Relaxed surfaces of SbBiTe3 (R3m)

Miller indices refer to the conventional cell with roughly a = 4.3 Å, c = 30.6 Å. A slab's termination, or an adsorbate's site, needn't be the most stable one. Unless it was free, the lattice is the bulk crystal's, which may come from another functional.

A (0001) slab (2 Bi, 2 Sb and 6 Te atoms), relaxed in r2SCAN+rVV10 with the first 4 atoms held:
10
Lattice="4.3379 0 0 -2.1689 3.7567 0 0 0 32.3096" pbc="T T F"
Sb 0 0 13.001
Te 2.169 1.252 14.663
Te 0 2.504 17.647
Bi 0 0 19.395
Te 0 0 7.24
Bi 2.169 1.252 8.977
Te 0 2.504 11.05
Te 2.169 1.252 21.457
Sb 0 2.504 23.416
Te 0 0 25.072

A (11-20) slab (6 Bi, 6 Sb and 18 Te atoms), relaxed in r2SCAN+rVV10:
30
Lattice="7.5134 0 0 2.5045 10.4169 0 0 0 25.3047" pbc="T T F"
Te 2.666 4.783 7.043
Te 5.028 8.438 7.121
Te 4.84 1.584 7.289
Bi 7.753 6.395 7.338
Sb 9.655 10.414 7.427
Bi 3.922 6.408 9.118
Sb 6.004 10.247 9.1
Te 1.105 1.556 9.293
Te 6.408 4.673 9.29
Te 8.759 8.389 9.302
Te 2.578 4.579 11.464
Te 5.054 1.63 11.615
Te 5.054 8.362 11.596
Bi 7.546 6.254 11.749
Sb 7.49 0.014 11.772
Sb 3.733 0.014 13.532
Bi 3.789 6.254 13.555
Te 1.298 1.63 13.689
Te 8.811 8.362 13.709
Te 6.335 4.579 13.841
Te 4.862 1.556 16.011
Te 2.652 4.673 16.014
Te 5.002 8.389 16.003
Bi 7.679 6.408 16.187
Sb 9.761 10.247 16.205
Sb 5.898 10.414 17.878
Te 1.083 1.584 18.016
Bi 3.997 6.395 17.967
Te 8.785 8.438 18.183
Te 6.422 4.783 18.262

A (0 1 -1 11) slab (6 Bi, 6 Sb and 18 Te atoms), relaxed in r2SCAN+rVV10 with the first 12 atoms held:
30
Lattice="4.3379 0 0 2.1689 17.2699 0 0 0 28.6969" pbc="T T F"
Te 4.338 9.354 11.762
Te 4.338 3.559 12.403
Bi 2.169 11.407 12.401
Te 4.338 13.651 13.292
Te 2.169 6.358 14.028
Sb 2.169 15.831 14.099
Te 2.169 0.562 14.669
Bi 4.338 8.411 14.667
Te 2.169 10.654 15.558
Te 4.338 3.361 16.294
Sb 4.338 12.835 16.365
Te 2.169 14.836 16.935
Te 4.338 15.404 7.297
Bi 4.338 0.221 8.146
Te 2.169 2.418 8.778
Te 2.169 12.227 9.459
Sb 4.338 4.794 9.798
Bi 4.338 14.269 10.026
Te 2.169 6.636 10.274
Te 2.169 16.596 10.947
Sb 2.169 1.601 11.672
Bi 2.169 5.386 17.031
Te 4.338 7.702 17.929
Te 2.169 0.26 18.608
Sb 2.169 9.999 18.751
Bi 4.338 2.196 19.029
Te 4.338 11.99 19.235
Te 2.169 4.685 20.096
Sb 4.338 6.812 20.634
Te 2.169 8.906 21.374

A (01-18) slab (6 Bi, 6 Sb and 18 Te atoms), relaxed in r2SCAN+rVV10 with the first 10 atoms held:
30
Lattice="4.3379 0 0 0 14.4523 0 0 0 29.5405" pbc="T T F"
Te 0 13.131 12.645
Bi 2.169 0.806 12.955
Te 0 3.162 13.483
Sb 2.169 5.442 13.938
Te 0 7.508 14.187
Te 2.169 10.527 15.353
Bi 0 12.655 15.662
Te 2.169 0.558 16.19
Sb 0 2.838 16.645
Te 2.169 4.904 16.895
Te 0 3.958 7.293
Bi 2.169 6.143 7.799
Te 0 8.429 8.072
Sb 2.169 10.919 8.714
Te 0 12.818 8.875
Te 2.169 1.186 9.916
Bi 0 3.289 10.179
Te 2.169 5.726 10.705
Sb 0 8.083 11.042
Te 2.169 10.12 11.479
Te 0 7.901 18.071
Bi 2.169 10.011 18.496
Te 0 12.437 18.987
Sb 2.169 0.397 19.42
Te 0 2.43 19.627
Te 2.169 5.215 20.847
Bi 0 7.204 20.951
Te 2.169 9.802 21.602
Sb 0 12.021 21.796
Te 2.169 14.182 22.198
